Relaxed point defects in PbWO4 (I41/a)

Each is one defect in a periodic cell, named by the atoms that it adds and removes. Nearby atoms may have rearranged, and its site needn't be the most stable one. Unless it was free, the lattice is the bulk crystal's, which may come from another functional.

One O vacancy (O39Pb10W10, charge +2), loosely relaxed in r2SCAN:
59
Lattice="-8.2218 -2.7406 6.015 -8.2218 -2.7406 -6.015 2.7406 -8.2218 6.015" pbc="T T T"
O -7.368 -5.523 -3.508
O -10.105 -5.559 -2.554
O -6.134 -2.718 -2.476
W -5.681 -6.977 -1.548
Pb -8.193 -4.071 -1.535
O -6.944 -6.153 -0.611
O -12.142 -6.073 -0.555
O -4.794 -8.134 -0.453
O -9.729 -7.64 -0.549
O -4.115 -2.13 -0.512
O -9.652 -4.726 0.499
O -6.664 -3.374 0.485
O -4.272 -4.917 0.569
O -1.199 -3.34 0.622
O -7.275 -8.708 0.768
W -5.747 -9.485 1.165
Pb -2.799 -6.878 1.526
W -10.966 -4.063 1.513
W -11.005 -9.683 1.571
Pb -8.441 -6.758 1.573
W -5.49 -4.114 1.599
Pb -2.731 -1.444 1.553
Pb -13.485 -7.009 1.668
O -4.735 -8.448 2.185
O -6.215 -10.745 2.304
O -10.201 -8.388 2.517
O -6.288 -5.463 2.49
O -11.592 -5.425 2.505
O -4.523 -2.827 2.512
O -0.921 -5.409 2.582
O -7.09 -3.003 3.182
O -8.993 -10.899 3.454
O -2.033 -8.309 3.508
O -3.578 -5.424 3.5
O -7.56 -8.195 3.579
O -12.879 -8.482 3.652
O -9.054 -5.023 3.955
Pb -10.761 -12.31 4.371
Pb -0.233 -6.841 4.405
W -2.724 -4.117 4.413
W -2.71 -9.636 4.537
W -8.298 -9.548 4.475
Pb -5.463 -6.932 4.459
W -7.804 -3.929 4.528
Pb -10.932 -6.82 4.659
O -6.541 -4.843 5.363
O -7.007 -10.283 5.457
O -9.614 -8.887 5.485
O -4.065 -8.934 5.474
O -1.604 -7.703 6.492
O -9.566 -11.596 6.559
O -7.03 -7.626 6.554
O -4.11 -6.179 6.647
Pb -5.538 -9.614 7.406
W -8.2 -6.878 7.665
O -7.499 -10.961 8.503
O -3.537 -8.234 8.599
O -6.532 -8.025 9.303
O -5.547 -10.81 11.734

One O vacancy (O39Pb10W10, charge +1, atomic moments summing to 0.8 μB), loosely relaxed in r2SCAN:
59
Lattice="-8.2218 -2.7406 6.015 -8.2218 -2.7406 -6.015 2.7406 -8.2218 6.015" pbc="T T T"
O -7.387 -5.54 -3.49
O -10.116 -5.567 -2.567
O -6.149 -2.732 -2.418
W -5.632 -6.945 -1.504
Pb -8.181 -4.074 -1.514
O -9.72 -7.645 -0.562
O -12.147 -6.078 -0.559
O -6.896 -6.087 -0.575
O -4.089 -2.099 -0.512
O -4.595 -7.981 -0.434
O -7.108 -8.717 0.503
O -9.636 -4.801 0.505
O -6.669 -3.329 0.5
O -4.29 -4.905 0.589
O -1.233 -3.285 0.58
W -5.634 -9.531 1.202
Pb -8.311 -6.866 1.495
Pb -2.83 -6.917 1.525
W -10.936 -4.102 1.513
W -11.02 -9.655 1.553
Pb -13.57 -6.958 1.63
W -5.502 -4.095 1.612
Pb -2.716 -1.391 1.562
O -6.135 -10.835 2.289
O -4.766 -8.392 2.263
O -10.202 -8.388 2.512
O -11.636 -5.443 2.486
O -6.304 -5.436 2.514
O -4.55 -2.819 2.531
O -0.897 -5.364 2.572
O -7.162 -2.964 3.214
O -8.981 -10.93 3.52
O -2.054 -8.348 3.488
O -3.582 -5.421 3.498
O -12.904 -8.458 3.61
O -7.535 -8.271 3.562
O -9.063 -5.183 3.813
Pb -10.815 -12.326 4.421
W -2.723 -4.12 4.409
W -8.279 -9.578 4.518
Pb -5.496 -6.903 4.473
Pb -0.141 -6.826 4.47
W -7.959 -3.962 4.48
W -2.716 -9.624 4.56
Pb -10.919 -6.788 4.604
O -6.683 -4.774 5.417
O -6.978 -10.297 5.504
O -9.588 -8.866 5.505
O -4.052 -8.879 5.504
O 2.226 -8.23 5.586
O -9.499 -11.587 6.543
O -1.589 -7.667 6.497
O -7.036 -7.606 6.562
O -4.123 -6.134 6.633
Pb -5.521 -9.594 7.459
W -8.24 -6.839 7.627
O -7.446 -11.033 8.526
O -3.519 -8.216 8.587
O -6.46 -8.08 9.416

One Pb vacancy (O40Pb9W10, charge -2), relaxed in r2SCAN:
59
Lattice="-8.2218 -2.7406 6.015 -8.2218 -2.7406 -6.015 2.7406 -8.2218 6.015" pbc="T T T"
O -7.42 -5.601 -3.563
O -10.172 -5.592 -2.504
O -6.262 -2.631 -2.513
W -5.494 -6.828 -1.491
Pb -8.227 -4.009 -1.392
O -4.141 -2.121 -0.553
O -9.703 -7.646 -0.512
O -12.229 -6.063 -0.516
O -6.74 -6.058 -0.461
O -1.256 -0.592 -0.51
O -6.634 -3.36 0.379
O -6.75 -8.821 0.505
O -9.642 -4.89 0.531
O -4.154 -4.889 0.539
O -1.327 -3.34 0.538
W -10.971 -9.582 1.512
W -5.478 -9.595 1.5
Pb -13.714 -6.866 1.512
Pb -2.725 -6.867 1.48
Pb -8.208 -6.843 1.516
W -10.948 -4.127 1.518
W -5.468 -4.102 1.481
Pb -2.749 -1.359 1.482
O -6.252 -10.869 2.492
O -10.185 -8.266 2.455
O -4.703 -8.321 2.492
O -11.736 -5.444 2.458
O -6.279 -5.369 2.457
O -0.771 -5.435 2.464
O -4.702 -2.793 2.465
O -11.712 -10.748 2.614
O -9.016 -10.855 3.455
O -12.956 -8.257 3.546
O -7.439 -8.34 3.501
O -1.939 -8.339 3.451
O -8.969 -5.455 3.547
O -3.531 -5.374 3.509
O -7.378 -2.901 3.562
Pb -11.069 -12.344 4.386
Pb 0.108 -6.846 4.39
W -8.244 -9.61 4.487
W -2.711 -9.582 4.485
Pb -10.964 -6.857 4.506
W -8.208 -4.14 4.52
W -2.741 -4.113 4.506
Pb -5.471 -6.96 4.62
O -7.005 -10.437 5.447
O -3.949 -8.752 5.443
O -12.443 -10.374 5.508
O -9.558 -8.849 5.462
O -6.966 -4.91 5.556
O -7.064 -7.609 6.39
O -12.426 -13.108 6.521
O -4.057 -6.077 6.542
O -9.473 -11.534 6.559
O -1.479 -7.652 6.556
W -8.232 -6.867 7.492
O -7.462 -11.185 8.638
O -6.318 -8.071 9.581

One interstitial O atom (O41Pb10W10, charge -2), loosely relaxed in r2SCAN:
61
Lattice="-8.2218 -2.7406 6.015 -8.2218 -2.7406 -6.015 2.7406 -8.2218 6.015" pbc="T T T"
O -7.18 -5.889 -3.051
O -9.936 -5.552 -2.729
O -6.219 -2.808 -2.47
W -5.674 -6.903 -1.539
Pb -8.203 -4.126 -1.497
O -11.901 -6.071 -0.831
O -9.639 -7.619 -0.552
O -4.172 -2.193 -0.552
O -4.496 -7.744 -0.469
O -6.82 -6.015 -0.435
O -4.284 -4.979 0.365
O -9.618 -4.784 0.51
O -7.042 -8.65 0.56
O -6.801 -3.348 0.57
O -1.763 -3.694 0.701
W -5.634 -9.631 1.222
Pb -2.852 -6.995 1.407
W -5.51 -4.24 1.437
Pb -2.592 -1.402 1.37
W -11.041 -9.752 1.504
Pb -8.298 -6.898 1.533
W -10.976 -4.101 1.452
Pb -13.938 -7.104 1.573
W -0.198 -3.879 1.677
O -4.75 -8.432 2.213
O -10.177 -8.504 2.448
O -6.245 -5.56 2.4
O -6.294 -10.698 2.467
O -11.572 -5.417 2.476
O -4.662 -3.049 2.468
O -0.945 -5.193 2.783
O -8.969 -10.98 3.421
O -2.053 -8.443 3.396
O -12.821 -8.566 3.534
O -3.523 -5.564 3.507
O -7.584 -8.258 3.554
O -7.536 -2.823 3.639
O -8.899 -5.217 4.165
W -2.506 -4.224 4.211
Pb -10.878 -12.565 4.432
W -8.328 -9.636 4.429
W -2.75 -9.686 4.478
Pb -0.05 -6.907 4.495
Pb -5.483 -6.788 4.477
Pb -10.931 -6.919 4.594
W -7.988 -3.964 4.996
O -6.281 -4.681 5.165
O -9.717 -9.004 5.367
O -4.054 -8.942 5.434
O -7.103 -10.326 5.52
O 1.587 -8.332 5.736
O -12.468 -13.264 6.373
O -1.616 -7.72 6.415
O -9.612 -11.683 6.498
O -4.137 -6.239 6.584
O -7.31 -7.53 6.675
O -8.107 -4.778 6.939
Pb -5.546 -9.678 7.662
O -7.542 -10.99 8.452
O -3.516 -8.365 8.486
O -6.329 -8.358 9.626

One interstitial O atom (O41Pb10W10, charge -1, atomic moments summing to 0.9 μB), loosely relaxed in r2SCAN:
61
Lattice="-8.2218 -2.7406 6.015 -8.2218 -2.7406 -6.015 2.7406 -8.2218 6.015" pbc="T T T"
O -7.267 -5.88 -3.085
O -10.07 -5.601 -2.588
O -6.242 -2.717 -2.507
W -5.556 -6.905 -1.555
Pb -8.206 -4.118 -1.517
O -9.63 -7.637 -0.556
O -12.021 -6.083 -0.52
O -4.237 -2.198 -0.504
O -1.417 -0.491 -0.496
O -6.721 -6.096 -0.442
O -4.176 -4.933 0.44
O -9.617 -4.827 0.474
O -6.764 -3.376 0.547
O -6.921 -8.789 0.565
O -1.674 -3.578 0.709
W -5.591 -9.631 1.44
Pb -13.663 -6.947 1.432
W -10.998 -4.136 1.387
Pb -2.723 -1.41 1.411
W -11.023 -9.688 1.525
Pb -8.224 -6.874 1.495
Pb -2.74 -6.884 1.467
W -5.471 -4.217 1.457
O -4.713 -8.407 2.382
O -6.211 -5.557 2.384
O -11.642 -5.453 2.408
O -6.328 -10.822 2.543
O -10.182 -8.44 2.488
O -4.718 -3.012 2.542
O -0.911 -5.335 2.564
O -9.079 -10.934 3.482
O -12.853 -8.448 3.481
O -2.026 -8.384 3.501
O -7.517 -8.339 3.496
O -3.549 -5.471 3.56
O -7.634 -2.813 3.613
O -8.786 -5.393 3.884
W -8.318 -9.628 4.449
W -2.645 -4.157 4.411
Pb -11.032 -12.447 4.455
W -2.783 -9.646 4.517
Pb -0.016 -6.964 4.498
Pb -10.959 -6.898 4.529
Pb -5.515 -6.765 4.488
W -8.112 -4.063 4.834
O -6.359 -4.634 5.197
O -9.619 -8.873 5.43
O -12.524 -10.431 5.472
O -7.087 -10.372 5.507
O -4.086 -8.9 5.484
O -12.639 -13.265 6.399
O -9.621 -11.644 6.463
O -1.584 -7.678 6.464
O -4.082 -6.135 6.575
O -7.109 -7.576 6.673
O -8.235 -4.955 6.75
Pb -5.559 -9.673 7.587
W -8.283 -6.737 7.692
O -7.578 -11.056 8.415
O -3.554 -8.28 8.492
O -6.265 -8.317 9.605

One interstitial O atom (O41Pb10W10, charge -3, atomic moments summing to 0.9 μB), loosely relaxed in r2SCAN:
61
Lattice="-8.2218 -2.7406 6.015 -8.2218 -2.7406 -6.015 2.7406 -8.2218 6.015" pbc="T T T"
O -7.132 -5.877 -3.02
O -9.868 -5.504 -2.743
O -6.214 -2.783 -2.468
W -5.699 -6.883 -1.539
Pb -8.212 -4.146 -1.507
O -11.857 -6.038 -0.912
O -9.624 -7.652 -0.59
O -4.556 -7.781 -0.462
O -4.172 -2.192 -0.549
O -6.836 -6.007 -0.409
O -15.18 -5.067 0.354
O -4.308 -5.018 0.36
O -9.594 -4.784 0.502
O -7.069 -8.658 0.556
O -6.798 -3.342 0.593
O -1.817 -3.661 0.736
W -5.632 -9.634 1.181
Pb -2.88 -6.976 1.437
W -5.52 -4.263 1.443
W -10.963 -4.1 1.43
Pb -2.573 -1.423 1.398
W -11.048 -9.758 1.503
Pb -8.349 -6.92 1.486
Pb -13.941 -7.106 1.604
W -0.182 -3.848 1.667
O -4.755 -8.438 2.192
O -6.276 -10.711 2.428
O -10.185 -8.511 2.448
O -6.275 -5.563 2.414
O -11.553 -5.4 2.471
O -4.625 -3.088 2.45
O -1.025 -5.169 2.777
O -8.974 -10.976 3.416
O -2.061 -8.424 3.405
O -7.598 -8.277 3.541
O -3.573 -5.63 3.522
O -12.799 -8.566 3.568
O -7.51 -2.829 3.63
W -2.478 -4.257 4.11
O -8.893 -5.211 4.202
W -8.341 -9.635 4.435
Pb -10.827 -12.626 4.461
W -2.747 -9.67 4.489
Pb -5.47 -6.769 4.482
Pb -0.074 -6.848 4.508
Pb -10.918 -6.899 4.652
W -7.964 -3.958 5.012
O -6.256 -4.672 5.182
O -9.727 -8.991 5.372
O -4.053 -8.938 5.448
O -7.114 -10.331 5.52
O 1.626 -8.29 5.725
O -1.629 -7.717 6.4
O -9.604 -11.683 6.48
O -4.158 -6.246 6.604
O -7.319 -7.539 6.681
O -8.086 -4.764 6.941
Pb -5.538 -9.688 7.706
O -7.544 -10.991 8.438
O -3.517 -8.372 8.483
O -6.356 -8.338 9.617

One interstitial Pb atom (O40Pb11W10, charge +4), loosely relaxed in r2SCAN:
61
Lattice="-8.2218 -2.7406 6.015 -8.2218 -2.7406 -6.015 2.7406 -8.2218 6.015" pbc="T T T"
O -7.455 -5.662 -3.459
O -6.377 -2.663 -2.808
O -10.096 -5.508 -2.56
Pb -8.104 -4.26 -1.49
O -4.282 -1.795 -0.976
O -9.848 -7.612 -0.732
O -6.475 -6.166 -0.654
O -12.223 -6.111 -0.62
O -1.244 -0.562 -0.513
O -1.258 -3.207 0.523
O -3.903 -5.272 0.644
O -9.833 -4.835 0.629
O -6.196 -3.717 0.622
O -6.608 -8.854 0.667
Pb -13.781 -6.903 1.361
Pb -2.619 -6.846 1.367
W -5.322 -9.675 1.53
W -11.058 -3.926 1.495
Pb -8.305 -6.856 1.647
Pb -2.361 -1.23 1.616
W -5.172 -4.571 1.791
W -11.223 -9.269 1.859
O -4.32 -8.408 2.424
O -6.157 -10.956 2.521
O -0.982 -5.419 2.457
O -11.998 -5.076 2.494
O -10.266 -7.912 2.605
O -6.296 -5.689 2.623
O -11.938 -10.727 2.747
O -4.505 -3.131 2.677
O -1.872 -7.994 3.058
O -3.648 -5.462 3.276
O -12.748 -8.419 3.395
O -7.452 -2.911 3.443
O -9.076 -5.386 3.525
O -9.05 -10.772 3.596
O -7.504 -8.339 3.653
W -2.771 -9.448 3.857
W -2.831 -4.095 4.266
W -13.5 -9.75 4.406
Pb -11.014 -6.657 4.529
W -8.227 -4.126 4.5
Pb -10.936 -12.398 4.582
Pb -5.56 -6.933 4.625
Pb -0.054 -6.769 4.615
W -8.31 -9.57 4.671
O -3.909 -8.854 5.102
O -6.945 -4.947 5.464
O -12.275 -10.456 5.556
O -7.054 -10.406 5.625
O -9.626 -8.722 5.663
O -12.453 -13.217 6.38
O -9.573 -11.327 6.426
O -7.069 -7.692 6.59
O -4.17 -6.024 6.633
O -1.768 -7.364 6.897
Pb -2.721 -9.633 7.059
W -8.321 -6.855 7.554
Pb -5.801 -9.613 7.699
O -7.474 -10.935 8.555
O -6.312 -8.293 9.613

One interstitial Pb atom (O40Pb11W10, charge +2), loosely relaxed in r2SCAN:
61
Lattice="-8.2218 -2.7406 6.015 -8.2218 -2.7406 -6.015 2.7406 -8.2218 6.015" pbc="T T T"
O -7.202 -5.834 -3.358
O -6.272 -2.61 -2.553
O -10.153 -5.612 -2.537
W -5.605 -6.787 -1.761
Pb -8.225 -4.118 -1.385
O -9.689 -7.701 -0.58
O -6.766 -6.052 -0.637
O -12.188 -6.044 -0.5
O -4.24 -2.161 -0.526
O -9.705 -4.913 0.401
O -6.761 -3.343 0.444
O -6.917 -8.7 0.545
O -4.337 -4.865 0.695
O -4.539 -10.101 0.779
O -0.951 -3.618 0.789
Pb -0.013 -1.383 1.201
Pb -8.314 -6.866 1.368
Pb -2.757 -6.838 1.538
W -10.91 -4.174 1.509
W -10.972 -9.593 1.572
Pb -13.339 -6.799 1.573
W -5.588 -4.036 1.607
Pb -3.117 -1.423 1.564
W -5.737 -9.222 1.766
O -10.123 -8.326 2.527
O -4.732 -7.917 2.519
O -0.764 -5.794 2.534
O -11.676 -5.505 2.489
O -4.76 -2.68 2.511
O -6.484 -5.242 2.621
O -6.466 -10.634 2.698
O -7.31 -2.784 3.235
O -7.266 -8.332 3.322
O -9.1 -5.543 3.303
O -9.115 -10.945 3.443
O -1.942 -8.341 3.462
O -12.824 -8.221 3.455
O -3.572 -5.328 3.473
W -8.173 -4.169 4.028
W -8.11 -9.67 4.282
Pb -11.074 -12.239 4.545
W -2.749 -9.588 4.476
Pb 0.004 -6.987 4.504
Pb -10.86 -6.929 4.522
Pb -5.468 -6.765 4.528
W -2.73 -4.108 4.49
O -9.355 -3.474 5.188
O -12.642 -10.339 5.276
O -9.305 -8.847 5.28
O -7.025 -4.805 5.256
O -6.972 -10.444 5.416
O -4.032 -8.78 5.433
O -6.826 -7.806 6.534
O -9.453 -11.572 6.632
O -1.54 -7.705 6.582
O -3.966 -6.018 6.575
Pb -5.406 -9.614 7.388
W -7.969 -7.25 7.774
O -7.271 -11.226 8.549
O -3.609 -8.091 8.565
O -6.45 -8.143 9.318

O in place of one Pb atom (O41Pb9W10, charge -2), loosely relaxed in r2SCAN:
60
Lattice="-8.2218 -2.7406 6.015 -8.2218 -2.7406 -6.015 2.7406 -8.2218 6.015" pbc="T T T"
O -7.456 -5.506 -3.582
O -10.22 -5.534 -2.527
O -6.283 -2.716 -2.503
W -5.489 -6.798 -1.439
Pb -8.207 -3.965 -1.422
O -9.701 -7.577 -0.556
O -12.266 -6.118 -0.591
O -4.09 -2.088 -0.634
O -6.728 -6.004 -0.414
O -1.05 -0.587 -0.269
O -6.664 -3.331 0.406
O -6.71 -8.782 0.461
O -4.198 -4.899 0.495
O -1.344 -3.323 0.529
O -9.778 -4.803 0.702
W -5.453 -9.613 1.446
Pb -2.728 -6.851 1.421
W -10.943 -9.581 1.492
Pb -13.697 -6.892 1.48
W -5.497 -4.122 1.469
Pb -2.727 -1.334 1.472
Pb -8.225 -6.796 1.595
W -11.05 -4.021 1.643
O -6.236 -10.839 2.495
O -4.682 -8.354 2.451
O -10.21 -8.254 2.466
O -11.834 -5.419 2.514
O -6.292 -5.403 2.456
O -0.811 -5.319 2.526
O -4.692 -2.85 2.457
O -1.784 -8.45 3.175
O -10.097 -3.37 3.294
O -9.001 -10.832 3.439
O -7.454 -8.287 3.449
O -12.964 -8.277 3.546
O -3.528 -5.423 3.468
O -7.36 -2.925 3.577
O -8.911 -5.581 3.691
W -2.603 -9.615 4.304
Pb -11.055 -12.366 4.367
W -8.223 -9.575 4.446
W -2.761 -4.111 4.431
Pb -10.944 -6.861 4.496
Pb 0.068 -6.67 4.472
Pb -5.469 -6.929 4.59
W -8.193 -4.147 4.561
O -3.744 -8.678 5.258
O -6.944 -10.364 5.372
O -12.41 -10.379 5.504
O -9.518 -8.844 5.467
O -6.874 -4.908 5.511
O -7.066 -7.572 6.424
O -12.333 -13.1 6.535
O -9.51 -11.584 6.511
O -1.394 -7.571 6.548
O -4.031 -6.104 6.508
W -8.243 -6.813 7.504
O -7.427 -10.566 8.19
O -3.447 -8.059 8.555
O -6.339 -8.005 9.615

O in place of one Pb atom (O41Pb9W10, charge -4), loosely relaxed in r2SCAN:
60
Lattice="-8.2218 -2.7406 6.015 -8.2218 -2.7406 -6.015 2.7406 -8.2218 6.015" pbc="T T T"
O -7.527 -5.46 -3.6
O -6.341 -2.587 -2.551
O -10.198 -5.612 -2.38
O -6.501 -7.356 -2.193
Pb -8.316 -4.036 -1.427
W -5.401 -6.412 -1.252
O -4.174 -2.127 -0.642
O -1.303 -0.677 -0.556
O -9.72 -7.716 -0.36
O -12.188 -5.974 -0.338
O -6.688 -5.685 -0.161
O -4.278 -4.977 0.222
O -9.717 -5.026 0.375
O -6.7 -8.793 0.528
O -6.833 -3.223 0.469
W -10.871 -9.46 1.344
W -11.066 -4.248 1.321
W -5.594 -4.212 1.281
Pb -2.592 -6.862 1.408
Pb -2.892 -1.361 1.413
Pb -8.172 -6.88 1.489
Pb -13.749 -6.817 1.498
W -5.482 -9.589 1.562
O -0.798 -5.222 2.22
O -4.688 -2.988 2.21
O -11.716 -10.523 2.433
O -10.112 -8.212 2.409
O -11.807 -5.482 2.413
O -6.175 -5.492 2.389
O -6.316 -10.859 2.515
O -4.654 -8.313 2.512
O -9.034 -10.796 3.291
O -1.939 -8.381 3.304
O -7.366 -8.369 3.473
O -12.948 -8.009 3.541
O -8.96 -5.688 3.544
O -3.519 -5.329 3.651
O -7.159 -3.63 3.871
Pb -11.71 -12.324 4.122
Pb 0.756 -6.872 4.11
W -8.257 -9.64 4.387
W -2.715 -9.543 4.392
Pb -10.959 -6.846 4.393
Pb -5.386 -6.92 4.597
W -2.737 -4.101 4.682
W -8.292 -4.561 4.784
O -7.099 -10.535 5.391
O -9.539 -8.836 5.369
O -3.887 -8.655 5.387
O -12.402 -10.291 5.467
O -7.014 -5.293 5.89
O -9.413 -5.985 6.244
O -3.985 -5.939 6.403
O -12.487 -13.131 6.549
O -9.578 -11.487 6.499
O -6.857 -7.742 6.517
O -1.411 -7.704 6.508
W -8.097 -6.745 7.315
O -7.486 -11.392 8.415
O -5.476 -9.614 9.536

O in place of one Pb atom (O41Pb9W10, charge -1, atomic moments summing to 0.9 μB), loosely relaxed in r2SCAN:
60
Lattice="-8.2218 -2.7406 6.015 -8.2218 -2.7406 -6.015 2.7406 -8.2218 6.015" pbc="T T T"
O -7.437 -5.531 -3.526
O -10.214 -5.581 -2.531
O -6.256 -2.734 -2.505
W -5.499 -6.817 -1.445
Pb -8.188 -3.961 -1.432
O -4.057 -2.097 -0.668
O -12.237 -6.141 -0.58
O -9.656 -7.587 -0.527
O -6.703 -5.997 -0.4
O -1.134 -0.549 -0.34
O -6.681 -3.302 0.419
O -6.756 -8.757 0.497
O -4.186 -4.879 0.505
O -1.276 -3.362 0.548
O -9.818 -4.79 0.656
W -5.466 -9.612 1.441
W -10.936 -9.604 1.524
Pb -13.7 -6.947 1.502
Pb -2.77 -6.809 1.454
W -5.506 -4.108 1.466
Pb -2.731 -1.378 1.489
Pb -8.211 -6.762 1.612
W -11.119 -4.054 1.578
O -6.242 -10.834 2.491
O -4.668 -8.377 2.453
O -10.199 -8.277 2.49
O -11.819 -5.437 2.483
O -6.295 -5.374 2.476
O -4.701 -2.84 2.452
O -0.808 -5.376 2.575
O -1.727 -8.48 3.125
O -9.006 -10.823 3.412
O -12.94 -8.305 3.548
O -7.472 -8.234 3.477
O -3.523 -5.457 3.503
O -8.994 -5.382 3.628
O -7.392 -2.878 3.589
W -2.572 -9.625 4.277
Pb -11.064 -12.355 4.352
W -8.231 -9.568 4.427
Pb -10.929 -6.891 4.539
W -2.741 -4.145 4.45
Pb -5.451 -6.977 4.629
W -8.162 -4.11 4.609
Pb 0.033 -6.626 4.657
O -3.702 -8.688 5.24
O -6.939 -10.344 5.349
O -12.44 -10.403 5.515
O -9.513 -8.875 5.485
O -6.871 -4.937 5.533
O -12.391 -13.142 6.508
O -9.572 -11.657 6.451
O -7.015 -7.609 6.518
O -4 -6.122 6.523
O -1.388 -7.601 6.569
W -8.214 -6.858 7.572
O -7.394 -10.492 7.935
O -3.487 -8.083 8.561
O -7.331 -11.293 9.085
O -6.385 -8.031 9.637

O in place of one Pb atom (O41Pb9W10, charge -3, atomic moments summing to 0.9 μB), loosely relaxed in r2SCAN:
60
Lattice="-8.2218 -2.7406 6.015 -8.2218 -2.7406 -6.015 2.7406 -8.2218 6.015" pbc="T T T"
O -7.457 -5.478 -3.626
O -6.32 -2.597 -2.566
O -10.23 -5.55 -2.493
Pb -8.298 -4.018 -1.438
W -5.412 -6.529 -1.307
O -4.197 -2.156 -0.603
O -9.669 -7.616 -0.514
O -12.238 -6.08 -0.5
O -1.344 -0.651 -0.543
O -6.701 -5.815 -0.248
O -4.265 -4.987 0.309
O -9.707 -4.944 0.419
O -6.795 -3.275 0.42
O -6.709 -8.784 0.5
W -5.575 -4.203 1.324
W -10.925 -9.546 1.419
W -11 -4.161 1.408
W -5.482 -9.591 1.522
Pb -8.219 -6.877 1.477
Pb -2.624 -6.851 1.453
Pb -13.702 -6.821 1.477
Pb -2.857 -1.374 1.454
O -0.746 -5.247 2.296
O -4.734 -2.963 2.301
O -10.175 -8.243 2.413
O -11.745 -5.455 2.414
O -6.24 -5.479 2.389
O -6.312 -10.853 2.486
O -11.757 -10.657 2.496
O -4.652 -8.324 2.48
O -9.055 -10.792 3.352
O -1.916 -8.382 3.363
O -7.38 -8.361 3.455
O -3.474 -5.399 3.527
O -12.954 -8.053 3.572
O -8.974 -5.651 3.57
O -14.621 -10.285 3.694
O -7.31 -3.424 3.696
Pb -11.477 -12.333 4.245
Pb 0.508 -6.857 4.245
W -8.241 -9.616 4.416
W -2.723 -9.567 4.42
Pb -10.964 -6.853 4.442
W -2.735 -4.106 4.527
Pb -5.401 -6.941 4.58
W -8.295 -4.44 4.712
O -7.048 -10.489 5.402
O -9.507 -8.808 5.41
O -3.925 -8.702 5.4
O -12.365 -10.314 5.478
O -6.998 -5.149 5.769
O -9.426 -5.971 6.313
O -6.895 -7.688 6.444
O -3.987 -6.02 6.437
O -12.48 -13.144 6.517
O -9.543 -11.517 6.513
O -1.429 -7.674 6.518
W -8.119 -6.755 7.337
O -7.44 -11.263 8.498
O -5.485 -9.596 9.728

O in place of one W atom (O41Pb10W9, charge +2), loosely relaxed in r2SCAN:
60
Lattice="-8.2218 -2.7406 6.015 -8.2218 -2.7406 -6.015 2.7406 -8.2218 6.015" pbc="T T T"
O -7.45 -5.466 -3.546
O -10.181 -5.611 -2.589
O -6.201 -2.816 -2.395
W -5.506 -6.733 -1.459
Pb -8.218 -4.128 -1.442
O -1.256 -0.73 -0.682
O -9.938 -7.734 -0.629
O -12.332 -6.095 -0.638
O -6.766 -5.84 -0.533
O -4.162 -2.106 -0.485
O -4.28 -4.866 0.47
O -1.346 -3.359 0.549
O -6.74 -3.243 0.534
O -7.346 -8.31 0.596
O -9.523 -5.207 0.581
O -4.271 -10.482 0.892
Pb -2.692 -1.359 1.375
W -10.974 -9.504 1.462
Pb -2.668 -6.915 1.487
W -5.525 -4.117 1.503
W -10.792 -4.335 1.576
Pb -13.723 -6.871 1.659
Pb -8.204 -6.867 1.689
O -5.084 -9.822 1.784
O -6 -10.57 2.428
O -10.108 -8.191 2.364
O -6.444 -5.42 2.411
O -11.61 -10.779 2.54
O -4.507 -8.814 2.495
O -11.788 -5.531 2.494
O -0.784 -5.384 2.528
O -4.71 -2.861 2.507
O -9.018 -5.586 3.253
O -3.678 -5.386 3.321
O -8.782 -10.843 3.491
O -2.031 -8.394 3.479
O -12.885 -8.256 3.492
O -7.371 -2.745 3.509
O -7.515 -8.113 3.583
W -8.269 -4.125 4.23
W -2.869 -4.128 4.34
Pb -10.889 -12.304 4.417
W -2.75 -9.639 4.536
W -8.16 -9.525 4.521
Pb -10.984 -6.901 4.547
Pb -5.54 -6.816 4.573
Pb -0.013 -6.608 4.74
O -7.05 -4.874 5.28
O -12.509 -10.315 5.541
O -6.84 -10.218 5.508
O -9.549 -8.93 5.487
O -4.035 -8.832 5.49
O -1.576 -7.6 6.433
O -7.023 -7.544 6.533
O -9.168 -11.663 6.555
O -4.178 -6.072 6.606
Pb -5.489 -9.501 7.537
W -8.27 -6.801 7.575
O -7.196 -11.358 8.614
O -6.307 -7.977 9.571

O in place of one W atom (O41Pb10W9, charge -2), loosely relaxed in r2SCAN:
60
Lattice="-8.2218 -2.7406 6.015 -8.2218 -2.7406 -6.015 2.7406 -8.2218 6.015" pbc="T T T"
O -7.556 -5.536 -3.544
O -6.285 -2.761 -2.367
Pb -8.144 -4.055 -1.396
W -5.602 -6.975 -1.184
O -9.694 -7.572 -0.554
O -12.28 -6.132 -0.614
O -4.299 -2.103 -0.642
O -1.4 -0.582 -0.531
O -6.65 -5.549 -0.289
O -6.644 -8.037 -0.004
O -9.732 -4.85 0.495
O -4.184 -4.919 0.514
O -1.399 -3.319 0.478
O -7.014 -3.199 0.584
O -4.496 -10.627 0.886
Pb -2.924 -1.475 1.197
W -5.649 -4.207 1.307
W -10.94 -9.693 1.419
Pb -8.167 -6.886 1.398
O -5.45 -10.067 1.608
W -10.923 -4.132 1.611
Pb -2.761 -7.059 1.651
Pb -13.716 -7.052 1.797
O -6.192 -10.942 2.271
O -4.87 -2.952 2.325
O -10.29 -8.46 2.511
O -11.718 -5.51 2.463
O -6.28 -5.405 2.477
O -0.837 -5.39 2.487
O -4.11 -8.435 3.147
O -7.47 -8.312 3.419
O -9.034 -5.246 3.395
O -2.073 -2.915 3.363
O -1.567 -8.42 3.454
O -3.535 -5.535 3.549
O -8.905 -10.944 3.554
O -7.481 -2.658 3.642
O -13.117 -8.286 3.748
W -2.856 -9.416 4.318
Pb -10.87 -12.308 4.423
Pb -5.411 -6.942 4.448
W -2.78 -4.156 4.432
W -8.188 -9.574 4.471
Pb -11.179 -6.984 4.518
Pb 0.13 -6.752 4.51
W -8.299 -4.034 4.477
O -12.24 -10.383 5.362
O -6.828 -10.237 5.438
O -9.463 -8.852 5.482
O -7.068 -4.832 5.474
O -3.711 -8.64 5.717
O -7.062 -7.551 6.512
O -1.263 -7.485 6.501
O -9.43 -11.598 6.593
O -4.062 -6.109 6.576
Pb -5.468 -9.533 7.543
W -8.339 -6.817 7.507
O -7.297 -11.026 8.485
O -3.341 -8.294 8.451
O -6.217 -7.918 9.457
